Relaxed structures from a DFT study of N on O's site in Y2O3 (Ia-3)

They can include metastable forms and reference structures, such as a clean host or a free molecule. Learned potentials proposed many of the starting structures, and made any amorphous part.

A periodic cell (NO95Y64, charge +2, net moment 1 μB), relaxed in HSE06:
160
Lattice="0 -10.5872 -10.5872 10.5872 0 10.5872 -10.5872 -10.5872 0" pbc="T T T"
O -1.62 -11.855 -9.433
O -4.143 -14.278 -9.307
O -6.567 -17.037 -8.967
Y -2.661 -13.233 -7.951
Y -7.942 -18.547 -7.935
Y -4.952 -15.893 -7.942
Y -0.352 -10.591 -7.944
O -6.562 -14.677 -6.887
O -4.179 -11.772 -6.852
O 1.262 -9.449 -6.898
O -6.453 -19.579 -6.569
O -4.133 -17.484 -6.563
O -1.21 -12.189 -6.569
O -1.627 -9.328 -6.46
O -8.987 -17.175 -6.447
O -3.682 -14.618 -6.433
Y -5.228 -13.342 -5.565
Y -0.003 -7.963 -5.629
Y -2.637 -16.236 -5.29
Y -7.943 -15.562 -5.289
Y -2.669 -10.935 -5.286
Y 2.647 -10.254 -5.294
Y -5.29 -18.551 -4.958
Y -0.008 -13.227 -4.951
O -3.666 -19.917 -4.131
O -6.893 -17.176 -4.142
O -1.609 -14.608 -4.133
O 1.601 -11.861 -4.126
O -3.697 -9.318 -4.128
O -1.15 -17.485 -4.024
O -6.415 -14.354 -3.997
O -4.141 -12.206 -4.008
O 1.159 -8.992 -4.019
O -1.167 -6.906 -4.023
O -4.013 -17.055 -3.695
O -9.328 -14.729 -3.684
O 1.269 -14.71 -3.688
O -1.281 -11.736 -3.697
O 4.031 -9.45 -3.69
Y -2.655 -18.513 -2.655
Y 2.646 -7.959 -2.652
Y -5.609 -15.929 -2.638
Y -0.344 -15.867 -2.648
Y -7.881 -13.339 -2.608
Y -2.638 -13.23 -2.635
Y 2.643 -13.225 -2.637
Y -4.951 -10.583 -2.638
Y 0.342 -10.59 -2.643
Y 5.648 -10.591 -2.645
Y -2.645 -7.946 -2.635
Y -0.351 -5.318 -2.639
O -1.274 -20.01 -1.595
O 1.272 -17.018 -1.589
O -4.019 -14.728 -1.603
O -6.571 -11.771 -1.637
O 4.033 -11.74 -1.552
O -1.273 -9.428 -1.602
O 1.268 -6.461 -1.611
O -9.427 -12.18 -1.4
O -1.157 -14.271 -1.269
O 1.161 -12.188 -1.253
O -4.143 -8.983 -1.267
O 6.463 -8.978 -1.276
O 4.128 -6.904 -1.274
O -1.155 -3.696 -1.275
O -1.604 -17.149 -1.16
O -6.892 -14.624 -1.162
O -3.694 -11.852 -1.155
O 6.914 -11.856 -1.154
O -1.61 -6.565 -1.152
O 3.699 -14.597 -1.135
O 1.603 -9.325 -1.145
Y -0.003 -18.491 -0.32
Y -5.275 -13.233 -0.344
Y 5.297 -13.228 -0.324
Y -0.006 -7.947 -0.347
Y 2.661 -16.225 0.009
Y -2.646 -15.534 -0.001
Y -7.928 -10.93 -0.018
Y 2.635 -10.927 0.014
Y -2.649 -10.237 0.002
Y 7.946 -10.237 -0.006
Y 2.633 -5.641 -0.01
Y -2.648 -4.946 0.003
Y -0.023 -13.229 0.341
Y 5.303 -7.901 0.311
Y -0.004 -2.641 0.323
Y -5.29 -7.942 0.352
O -6.898 -9.322 1.143
O 3.713 -9.291 1.134
O 1.594 -4.012 1.133
O 1.601 -14.615 1.16
O -1.601 -11.852 1.158
O -3.692 -6.556 1.163
O 6.901 -6.56 1.157
O 1.166 -17.488 1.271
O -4.135 -14.272 1.268
O -6.455 -12.188 1.252
O -1.157 -8.982 1.272
O 9.427 -8.978 1.27
O 1.159 -6.885 1.264
O 4.128 -12.178 1.4
O -1.271 -14.727 1.601
O 1.275 -11.763 1.636
O -4.024 -9.423 1.605
O 6.581 -9.42 1.582
O 4.025 -6.433 1.587
O -1.276 -4.107 1.603
O 1.261 -1.154 1.551
Y 5.033 -10.49 2.548
Y 0.317 -15.928 2.637
Y 2.571 -13.327 2.599
Y -2.654 -13.233 2.638
Y -5.636 -10.591 2.643
Y -0.349 -10.582 2.643
Y -2.654 -7.942 2.639
Y 2.642 -7.894 2.596
Y 7.955 -7.922 2.649
Y 0.344 -5.268 2.64
Y 5.639 -5.28 2.646
Y 2.651 -2.639 2.634
O -4.011 -11.737 3.696
O 1.268 -9.366 3.658
O 9.309 -6.466 3.695
O -1.267 -6.444 3.682
O 4.025 -4.123 3.686
O 1.126 -14.351 3.995
O -1.149 -12.212 4.012
O 4.178 -9.031 3.993
O 6.446 -6.901 4.02
O 1.154 -3.672 4.013
O -1.598 -9.317 4.131
O 1.618 -6.556 4.129
O 6.903 -4.024 4.133
O 3.693 -1.274 4.125
O 3.126 -12.104 4.773
Y -0.033 -7.904 4.921
Y 5.302 -2.64 4.949
Y -2.622 -10.94 5.288
Y 2.642 -9.947 5.296
Y 7.931 -5.651 5.292
Y 2.648 -4.927 5.292
Y -0.052 -13.35 5.577
Y 5.328 -7.909 5.661
N 2.208 -12.142 5.788
O 8.974 -4.037 6.439
O 3.681 -6.555 6.453
O 1.128 -9.006 6.585
O 4.14 -3.671 6.573
O 6.504 -1.604 6.569
O -1.116 -11.776 6.857
O 4.026 -9.365 6.925
O 6.559 -6.447 6.904
Y 4.952 -5.267 7.945
Y 0.279 -10.495 8.019
Y 2.658 -7.889 7.988
Y 7.957 -2.648 7.952
O 6.568 -4.108 8.987
O 4.137 -6.879 9.326
O 1.589 -9.293 9.444

A periodic cell (NO95Y64, net moment 1 μB), relaxed in HSE06:
160
Lattice="0 -10.5872 -10.5872 10.5872 0 10.5872 -10.5872 -10.5872 0" pbc="T T T"
O -1.608 -11.857 -9.426
O -4.138 -14.275 -9.312
O -6.565 -17.038 -8.979
Y -7.941 -18.529 -7.94
Y -4.952 -15.877 -7.935
Y -2.651 -13.233 -7.935
Y -0.347 -10.588 -7.94
O -6.567 -14.713 -6.894
O -4.025 -11.743 -6.897
O 1.27 -9.431 -6.899
O -6.453 -19.57 -6.563
O -4.136 -17.484 -6.561
O -1.159 -12.192 -6.563
O -8.982 -17.156 -6.455
O -1.606 -9.318 -6.456
O -3.695 -14.607 -6.445
Y -5.304 -13.226 -5.633
Y 0 -7.942 -5.641
Y -2.647 -16.225 -5.294
Y -7.945 -15.539 -5.291
Y -2.648 -10.933 -5.292
Y 2.647 -10.241 -5.293
Y -5.293 -18.53 -4.947
Y 0 -13.232 -4.946
O -3.687 -19.906 -4.136
O -6.895 -17.153 -4.136
O -1.604 -14.61 -4.136
O 1.605 -11.856 -4.134
O -3.684 -9.317 -4.134
O -1.155 -17.485 -4.026
O -6.461 -14.277 -4.015
O -4.135 -12.19 -4.022
O 1.159 -8.983 -4.024
O -1.163 -6.907 -4.023
O -4.02 -17.043 -3.687
O -9.327 -14.753 -3.694
O 1.27 -14.72 -3.689
O -1.269 -11.745 -3.689
O 4.024 -9.43 -3.688
Y -2.643 -18.528 -2.654
Y -5.636 -15.885 -2.647
Y -0.345 -15.88 -2.649
Y -7.95 -13.267 -2.612
Y -2.646 -13.232 -2.647
Y 2.647 -13.232 -2.646
Y -4.956 -10.589 -2.649
Y 0.347 -10.587 -2.646
Y 5.641 -10.588 -2.646
Y -2.65 -7.945 -2.643
Y 2.645 -7.941 -2.648
Y -0.356 -5.303 -2.642
O -1.255 -20.029 -1.616
O 1.272 -17.038 -1.606
O -4.02 -14.723 -1.609
O -6.563 -11.756 -1.595
O 4.024 -11.745 -1.603
O -1.271 -9.43 -1.603
O 1.268 -6.457 -1.603
O -1.157 -14.277 -1.271
O -9.436 -12.19 -1.269
O 1.158 -12.192 -1.269
O -4.14 -8.985 -1.268
O 6.463 -8.982 -1.273
O 4.137 -6.904 -1.275
O -1.16 -3.691 -1.263
O -1.602 -17.157 -1.161
O 3.687 -14.609 -1.158
O -3.687 -11.857 -1.159
O 6.896 -11.856 -1.154
O 1.603 -9.318 -1.158
O -1.61 -6.568 -1.152
O -6.886 -14.625 -1.143
Y 0.006 -18.527 -0.349
Y -5.289 -13.234 -0.346
Y 5.29 -13.233 -0.342
Y -0.002 -7.943 -0.344
Y 2.648 -16.225 0.001
Y -2.644 -15.536 -0.004
Y -7.939 -10.934 -0.001
Y 2.646 -10.933 0.001
Y -2.649 -10.24 0
Y 7.943 -10.242 0
Y 2.646 -5.644 -0.001
Y -2.65 -4.947 0.006
Y 0 -13.233 0.348
Y -5.294 -7.939 0.349
Y 5.299 -7.939 0.34
Y -0.005 -2.646 0.351
O 3.693 -9.313 1.148
O 1.607 -14.608 1.16
O -1.605 -11.856 1.155
O -6.9 -9.317 1.156
O -3.691 -6.562 1.163
O 6.903 -6.565 1.156
O 1.603 -4.022 1.155
O 1.161 -17.488 1.265
O -4.135 -14.28 1.265
O -6.451 -12.193 1.271
O 4.131 -12.191 1.274
O -1.161 -8.983 1.273
O 9.432 -8.983 1.264
O 1.157 -6.892 1.267
O -1.27 -14.723 1.602
O 1.267 -11.744 1.607
O -4.026 -9.428 1.607
O 6.57 -9.43 1.598
O 4.03 -6.445 1.594
O -1.273 -4.133 1.61
O 1.27 -1.158 1.604
Y 0.347 -15.886 2.64
Y -2.654 -13.231 2.637
Y -5.643 -10.587 2.647
Y 4.954 -10.583 2.639
Y -2.649 -7.941 2.647
Y 2.652 -7.924 2.63
Y 7.944 -7.94 2.644
Y 0.347 -5.289 2.647
Y 5.644 -5.292 2.644
Y 2.648 -2.646 2.645
Y 2.639 -13.224 2.659
Y -0.346 -10.587 2.653
O -4.03 -11.745 3.688
O 1.27 -9.393 3.658
O -1.271 -6.45 3.687
O 9.32 -6.453 3.688
O 4.026 -4.135 3.687
O 1.152 -14.291 4.018
O -1.182 -12.199 4.012
O 4.165 -8.952 3.995
O 6.46 -6.894 4.02
O 1.159 -3.684 4.022
O 3.691 -11.84 4.137
O -1.604 -9.318 4.138
O 1.608 -6.556 4.132
O 6.901 -4.023 4.132
O 3.687 -1.271 4.135
Y 0 -7.935 4.938
Y 5.295 -2.647 4.946
Y -2.648 -10.937 5.292
Y 2.671 -10.172 5.256
Y 7.936 -5.648 5.293
Y 2.648 -4.942 5.293
Y -0.051 -13.282 5.611
Y 5.304 -7.929 5.643
N 1.628 -11.879 6.365
O 3.687 -6.557 6.452
O 8.95 -4.043 6.473
O 1.16 -8.991 6.558
O 4.136 -3.685 6.564
O 6.453 -1.605 6.566
O -1.266 -11.755 6.896
O 4.041 -9.398 6.896
O 6.562 -6.452 6.902
Y 0.337 -10.586 7.942
Y 2.652 -7.938 7.941
Y 4.945 -5.29 7.942
Y 7.937 -2.649 7.949
O 6.56 -4.135 8.99
O 4.135 -6.896 9.319
O 1.605 -9.319 9.423

A periodic cell (NO95Y64, charge -1), relaxed in HSE06:
160
Lattice="0 -10.5872 -10.5872 10.5872 0 10.5872 -10.5872 -10.5872 0" pbc="T T T"
O -1.602 -11.852 -9.432
O -4.132 -14.273 -9.326
O -6.56 -17.047 -8.991
Y -7.939 -18.523 -7.936
Y -4.946 -15.873 -7.943
Y -2.654 -13.227 -7.937
Y -0.346 -10.586 -7.941
O -6.564 -14.717 -6.96
O -3.998 -11.714 -6.921
O 1.273 -9.432 -6.901
O -6.452 -19.576 -6.563
O -4.142 -17.492 -6.568
O -1.148 -12.192 -6.565
O -8.986 -17.16 -6.467
O -3.672 -14.617 -6.47
O -1.596 -9.306 -6.46
Y -5.315 -13.255 -5.611
Y 0.01 -7.933 -5.644
Y -2.662 -16.226 -5.294
Y -7.895 -15.507 -5.259
Y -2.643 -10.928 -5.299
Y 2.646 -10.241 -5.293
Y -5.298 -18.529 -4.942
Y -0.002 -13.234 -4.945
O -3.687 -19.913 -4.131
O -6.913 -17.2 -4.141
O -1.604 -14.614 -4.138
O 1.61 -11.861 -4.135
O -3.685 -9.302 -4.142
O -1.157 -17.486 -4.024
N -6.434 -14.279 -4.016
O -4.091 -12.151 -4.037
O 1.153 -8.991 -4.025
O -1.161 -6.898 -4.026
O -4.015 -17.057 -3.694
O -9.354 -14.719 -3.686
O 1.271 -14.724 -3.687
O -1.257 -11.75 -3.689
O 4.023 -9.447 -3.686
Y -5.639 -15.85 -2.666
Y -7.894 -13.263 -2.68
Y -2.661 -13.237 -2.658
Y -4.947 -10.597 -2.655
Y -2.649 -18.526 -2.649
Y -0.35 -15.879 -2.648
Y 2.647 -13.234 -2.646
Y 0.347 -10.59 -2.647
Y 5.642 -10.588 -2.646
Y -2.649 -7.94 -2.649
Y 2.65 -7.939 -2.645
Y -0.349 -5.29 -2.649
O -1.269 -20.013 -1.603
O 1.272 -17.036 -1.609
O -4.005 -14.721 -1.584
O -6.556 -11.726 -1.584
O 4.023 -11.748 -1.607
O -1.273 -9.43 -1.608
O 1.259 -6.456 -1.604
O -1.152 -14.274 -1.272
O -9.448 -12.169 -1.251
O 1.162 -12.196 -1.271
O -4.135 -8.984 -1.273
O 6.452 -8.982 -1.271
O 4.107 -6.921 -1.253
O -1.165 -3.69 -1.268
O -1.603 -17.149 -1.158
O 3.689 -14.612 -1.16
O -3.683 -11.856 -1.165
O 6.898 -11.857 -1.156
O 1.596 -9.324 -1.154
O -1.612 -6.567 -1.156
O -6.899 -14.611 -1.101
Y 0.003 -18.526 -0.35
Y -5.297 -13.237 -0.349
Y 5.293 -13.233 -0.347
Y -0.003 -7.941 -0.348
Y 2.647 -16.229 0.002
Y -2.643 -15.529 0.001
Y -7.944 -10.941 -0.005
Y 2.647 -10.933 0.001
Y -2.65 -10.242 -0.004
Y 7.942 -10.237 0
Y 2.648 -5.645 -0.002
Y -2.647 -4.945 0.001
Y 0.001 -13.235 0.347
Y -5.297 -7.945 0.346
Y 5.288 -7.936 0.344
Y 0.003 -2.643 0.345
O 1.605 -14.61 1.152
O -1.609 -11.857 1.159
O -6.898 -9.32 1.159
O 3.686 -9.316 1.159
O -3.687 -6.568 1.153
O 6.898 -6.558 1.158
O 1.595 -4.028 1.169
O 1.162 -17.484 1.264
O -4.132 -14.271 1.278
O -6.453 -12.196 1.278
O 4.138 -12.185 1.261
O -1.163 -8.984 1.27
O 9.431 -8.978 1.267
O 1.15 -6.904 1.276
O -1.265 -14.717 1.61
O 1.264 -11.738 1.597
O -4.026 -9.433 1.604
O 6.566 -9.418 1.598
O 4.022 -6.453 1.616
O -1.274 -4.137 1.606
O 1.271 -1.164 1.618
Y -2.645 -13.235 2.649
Y -5.646 -10.59 2.645
Y -0.35 -10.588 2.647
Y 4.952 -10.589 2.65
Y -2.652 -7.941 2.647
Y 2.645 -7.943 2.648
Y 7.943 -7.937 2.644
Y 0.341 -5.294 2.647
Y 5.641 -5.292 2.645
Y 2.645 -2.651 2.644
Y 0.362 -15.876 2.659
Y 2.652 -13.231 2.653
O -4.026 -11.747 3.691
O 1.266 -9.429 3.689
O -1.275 -6.457 3.689
O 9.317 -6.443 3.686
O 4.024 -4.138 3.692
O 1.158 -14.262 4.021
O -1.162 -12.189 4.024
O 4.135 -8.974 4.023
O 6.453 -6.897 4.022
O 1.159 -3.693 4.028
O 3.684 -11.838 4.115
O -1.609 -9.318 4.136
O 1.602 -6.564 4.138
O 6.897 -4.024 4.136
O 3.687 -1.274 4.138
Y -0.003 -7.941 4.948
Y 5.292 -2.647 4.946
Y -2.647 -10.938 5.296
Y 2.646 -10.248 5.294
Y 7.941 -5.641 5.293
Y 2.645 -4.947 5.293
Y 0.009 -13.237 5.646
Y 5.293 -7.94 5.639
O 1.585 -11.842 6.449
O 3.688 -6.561 6.451
O 8.966 -4.022 6.453
O 1.16 -8.974 6.564
O 4.134 -3.689 6.563
O 6.449 -1.609 6.564
O -1.278 -11.745 6.904
O 4.025 -9.427 6.894
O 6.561 -6.448 6.899
Y 0.351 -10.597 7.945
Y 2.646 -7.943 7.938
Y 4.946 -5.294 7.94
Y 7.941 -2.647 7.941
O 6.561 -4.136 8.98
O 4.137 -6.899 9.314
O 1.61 -9.309 9.429

A periodic cell (NO95Y64, charge +2, net moment 1 μB), relaxed in DD-r2SCAN (26.7% exact exchange):
160
Lattice="0 -10.5661 -10.5661 10.5661 0 10.5661 -10.5661 -10.5661 0" pbc="T T T"
O -1.618 -11.835 -9.413
O -4.136 -14.252 -9.288
O -6.555 -17.006 -8.949
Y -7.927 -18.512 -7.92
Y -4.944 -15.864 -7.924
Y -2.658 -13.209 -7.933
Y -0.35 -10.573 -7.928
O -6.55 -14.654 -6.873
O 1.259 -9.433 -6.884
O -4.168 -11.75 -6.839
O -6.44 -19.543 -6.556
O -1.207 -12.168 -6.555
O -4.125 -17.453 -6.549
O -8.969 -17.142 -6.434
O -3.677 -14.591 -6.421
O -1.624 -9.312 -6.447
Y -5.225 -13.314 -5.552
Y -0.004 -7.949 -5.616
Y -2.633 -16.204 -5.28
Y -7.928 -15.535 -5.278
Y -2.664 -10.914 -5.275
Y 2.641 -10.238 -5.283
Y -5.28 -18.516 -4.949
Y -0.009 -13.203 -4.942
O -3.659 -19.881 -4.122
O -6.88 -17.144 -4.132
O -1.607 -14.582 -4.124
O 1.597 -11.84 -4.118
O -3.691 -9.302 -4.12
O -1.148 -17.454 -4.015
O -6.403 -14.328 -3.988
O -4.134 -12.184 -3.999
O 1.156 -8.977 -4.011
O -1.166 -6.896 -4.014
O -4.006 -17.024 -3.688
O -9.312 -14.699 -3.675
O 1.266 -14.684 -3.68
O -1.279 -11.715 -3.689
O 4.023 -9.434 -3.682
Y -2.65 -18.479 -2.648
Y -5.597 -15.901 -2.632
Y -0.342 -15.839 -2.642
Y -7.866 -13.318 -2.602
Y -2.633 -13.206 -2.63
Y 2.638 -13.202 -2.631
Y -4.944 -10.565 -2.632
Y 0.339 -10.572 -2.638
Y 5.634 -10.573 -2.639
Y -2.641 -7.932 -2.63
Y 2.64 -7.946 -2.646
Y -0.351 -5.31 -2.633
O -1.273 -19.973 -1.592
O 1.268 -16.988 -1.586
O -4.012 -14.701 -1.601
O -6.56 -11.752 -1.636
O -1.271 -9.412 -1.599
O 1.265 -6.45 -1.609
O 4.024 -11.72 -1.55
O -9.408 -12.161 -1.397
O -1.155 -14.246 -1.266
O -4.136 -8.967 -1.264
O 6.448 -8.963 -1.272
O 4.119 -6.895 -1.27
O -1.153 -3.691 -1.272
O -1.602 -17.117 -1.157
O -6.878 -14.599 -1.158
O 1.158 -12.167 -1.25
O -3.688 -11.831 -1.153
O 6.899 -11.835 -1.152
O 3.69 -14.571 -1.133
O 1.599 -9.309 -1.142
O -1.608 -6.554 -1.15
Y -0.005 -18.458 -0.317
Y -5.265 -13.211 -0.342
Y 5.285 -13.204 -0.321
Y -0.007 -7.933 -0.344
Y 2.654 -16.193 0.009
Y -2.641 -15.507 -0.001
Y -7.912 -10.91 -0.018
Y 2.629 -10.907 0.014
Y -2.645 -10.221 0.002
Y 7.929 -10.221 -0.004
Y 2.627 -5.632 -0.01
Y -2.644 -4.941 0.004
Y -0.021 -13.207 0.34
Y 5.292 -7.89 0.311
Y -0.005 -2.639 0.321
Y -5.28 -7.928 0.35
O -6.886 -9.307 1.141
O 3.704 -9.277 1.134
O 1.591 -4.007 1.131
O 1.596 -14.589 1.159
O -6.442 -12.167 1.248
O -1.599 -11.831 1.156
O -3.685 -6.546 1.162
O 6.887 -6.55 1.155
O 1.163 -17.457 1.268
O -4.127 -14.247 1.266
O -1.156 -8.966 1.27
O 9.407 -8.963 1.268
O 1.155 -6.874 1.262
O 4.119 -12.158 1.396
O 1.258 -1.154 1.548
O -1.27 -14.701 1.599
O 1.272 -11.742 1.634
O -4.016 -9.407 1.603
O 6.566 -9.404 1.581
O 4.017 -6.424 1.584
O -1.274 -4.102 1.601
Y 5.02 -10.476 2.548
Y 0.315 -15.898 2.631
Y 2.569 -13.3 2.6
Y -2.649 -13.209 2.633
Y -5.624 -10.572 2.638
Y -0.347 -10.564 2.637
Y -2.649 -7.929 2.635
Y 2.636 -7.881 2.592
Y 7.938 -7.91 2.644
Y 0.34 -5.261 2.635
Y 5.626 -5.273 2.641
Y 2.644 -2.637 2.629
O -4.004 -11.716 3.689
O 1.267 -9.353 3.651
O 9.29 -6.456 3.688
O -1.265 -6.434 3.675
O 4.017 -4.118 3.678
O 1.124 -14.324 3.988
O -1.146 -12.191 4.005
O 4.169 -9.011 3.986
O 6.432 -6.891 4.012
O 1.151 -3.668 4.005
O -1.595 -9.302 4.124
O 1.614 -6.548 4.122
O 6.889 -4.019 4.125
O 3.684 -1.274 4.117
O 3.143 -12.079 4.744
Y -0.032 -7.892 4.915
Y 5.291 -2.638 4.942
Y -2.617 -10.919 5.278
Y 2.639 -9.933 5.281
Y 7.914 -5.641 5.281
Y 2.642 -4.922 5.282
Y -0.053 -13.327 5.564
Y 5.316 -7.895 5.647
N 2.219 -12.136 5.758
O 3.672 -6.547 6.441
O 8.955 -4.032 6.428
O 1.126 -8.995 6.57
O 4.131 -3.667 6.56
O 6.49 -1.604 6.556
O -1.114 -11.757 6.843
O 4.016 -9.352 6.91
O 6.545 -6.437 6.891
Y 4.943 -5.261 7.93
Y 7.94 -2.646 7.936
Y 0.276 -10.479 8.003
Y 2.651 -7.878 7.972
O 6.554 -4.103 8.97
O 4.128 -6.87 9.308
O 1.585 -9.279 9.424

A periodic cell (NO95Y64, net moment 1 μB), relaxed in DD-r2SCAN (26.7% exact exchange):
160
Lattice="0 -10.5661 -10.5661 10.5661 0 10.5661 -10.5661 -10.5661 0" pbc="T T T"
O -1.606 -11.833 -9.406
O -4.131 -14.246 -9.293
O -6.553 -17.004 -8.96
Y -7.926 -18.493 -7.924
Y -4.945 -15.846 -7.918
Y -2.647 -13.207 -7.918
Y -0.345 -10.567 -7.924
O -6.555 -14.684 -6.879
O -4.018 -11.72 -6.883
O 1.266 -9.413 -6.885
O -6.441 -19.531 -6.55
O -4.129 -17.45 -6.547
O -1.158 -12.168 -6.549
O -8.964 -17.122 -6.442
O -3.689 -14.578 -6.431
O -1.603 -9.299 -6.442
Y -5.294 -13.199 -5.619
Y -0.001 -7.926 -5.627
Y -2.643 -16.191 -5.283
Y -7.93 -15.511 -5.28
Y -2.643 -10.909 -5.281
Y 2.641 -10.223 -5.282
Y -5.284 -18.493 -4.938
Y 0 -13.206 -4.938
O -3.681 -19.867 -4.127
O -6.882 -17.12 -4.127
O -1.602 -14.581 -4.127
O 1.601 -11.833 -4.125
O -3.678 -9.299 -4.125
O -1.154 -17.45 -4.018
O -6.45 -14.249 -4.006
O -4.128 -12.167 -4.014
O 1.156 -8.965 -4.016
O -1.161 -6.894 -4.014
O -4.013 -17.009 -3.679
O -9.311 -14.726 -3.685
O 1.267 -14.691 -3.681
O -1.267 -11.722 -3.681
O 4.016 -9.412 -3.68
Y -2.638 -18.492 -2.648
Y -5.624 -15.855 -2.641
Y -0.343 -15.848 -2.643
Y -7.935 -13.244 -2.604
Y -2.641 -13.206 -2.641
Y 2.641 -13.206 -2.641
Y -4.95 -10.568 -2.643
Y 0.343 -10.566 -2.64
Y 5.627 -10.567 -2.64
Y -2.646 -7.93 -2.637
Y 2.639 -7.926 -2.642
Y -0.355 -5.294 -2.635
O -1.253 -19.989 -1.613
O 1.268 -17.004 -1.602
O -4.013 -14.695 -1.606
O -6.551 -11.734 -1.592
O 4.015 -11.721 -1.599
O -1.269 -9.412 -1.599
O 1.264 -6.444 -1.599
O -1.155 -14.249 -1.268
O -9.418 -12.166 -1.267
O 1.155 -12.168 -1.266
O -4.133 -8.967 -1.265
O 6.45 -8.964 -1.27
O 4.127 -6.891 -1.272
O -1.159 -3.684 -1.26
O -1.6 -17.123 -1.159
O 3.679 -14.58 -1.156
O -3.681 -11.833 -1.157
O 6.881 -11.833 -1.151
O 1.6 -9.3 -1.155
O -6.873 -14.597 -1.139
O -1.608 -6.556 -1.148
Y 0.006 -18.491 -0.347
Y -5.279 -13.208 -0.343
Y 5.278 -13.207 -0.339
Y -0.003 -7.928 -0.34
Y 2.642 -16.19 0.002
Y -2.639 -15.507 -0.004
Y -7.925 -10.911 -0.001
Y 2.639 -10.91 0.002
Y -2.644 -10.222 0.001
Y 7.927 -10.223 0
Y 2.64 -5.632 0
Y -2.646 -4.939 0.007
Y 0 -13.207 0.346
Y -5.285 -7.923 0.347
Y 5.288 -7.924 0.338
Y -0.006 -2.641 0.349
O 3.685 -9.295 1.146
O 1.604 -14.579 1.159
O -1.602 -11.832 1.154
O -6.888 -9.299 1.154
O 6.889 -6.552 1.154
O -3.685 -6.549 1.162
O 1.6 -4.015 1.152
O 1.158 -17.454 1.263
O -4.127 -14.252 1.263
O -6.439 -12.169 1.269
O 4.122 -12.168 1.272
O -1.159 -8.965 1.271
O 9.413 -8.965 1.262
O 1.154 -6.879 1.265
O -1.269 -14.694 1.6
O 1.264 -11.72 1.605
O -4.019 -9.409 1.604
O 6.556 -9.411 1.595
O 4.021 -6.432 1.591
O -1.271 -4.124 1.608
O 1.266 -1.156 1.601
Y 0.344 -15.855 2.635
Y -2.65 -13.205 2.632
Y -5.631 -10.566 2.642
Y -0.344 -10.567 2.649
Y 4.945 -10.562 2.633
Y -2.645 -7.925 2.643
Y 2.646 -7.908 2.625
Y 7.927 -7.924 2.638
Y 0.343 -5.278 2.642
Y 5.63 -5.282 2.639
Y 2.642 -2.642 2.64
Y 2.632 -13.198 2.655
O -4.023 -11.722 3.681
O 1.267 -9.374 3.65
O -1.269 -6.437 3.68
O 9.301 -6.441 3.681
O 4.018 -4.127 3.679
O 1.149 -14.262 4.011
O -1.181 -12.176 4.005
O 4.156 -8.933 3.987
O 6.447 -6.881 4.012
O 1.156 -3.677 4.015
O 3.682 -11.815 4.13
O -1.602 -9.3 4.131
O 1.605 -6.542 4.124
O 6.888 -4.015 4.125
O 3.678 -1.269 4.127
Y -0.001 -7.919 4.93
Y 5.284 -2.642 4.939
Y 2.666 -10.15 5.245
Y -2.644 -10.914 5.282
Y 7.919 -5.636 5.282
Y 2.642 -4.934 5.283
Y -0.054 -13.259 5.598
Y 5.294 -7.913 5.63
N 1.626 -11.855 6.352
O 3.68 -6.544 6.439
O 1.157 -8.97 6.544
O 8.93 -4.037 6.462
O 4.127 -3.677 6.552
O 6.439 -1.602 6.553
O -1.265 -11.733 6.883
O 4.033 -9.379 6.882
O 6.548 -6.439 6.889
Y 0.336 -10.565 7.924
Y 2.646 -7.922 7.925
Y 4.937 -5.28 7.927
Y 7.92 -2.644 7.934
O 6.546 -4.127 8.973
O 4.126 -6.882 9.301
O 1.602 -9.301 9.403
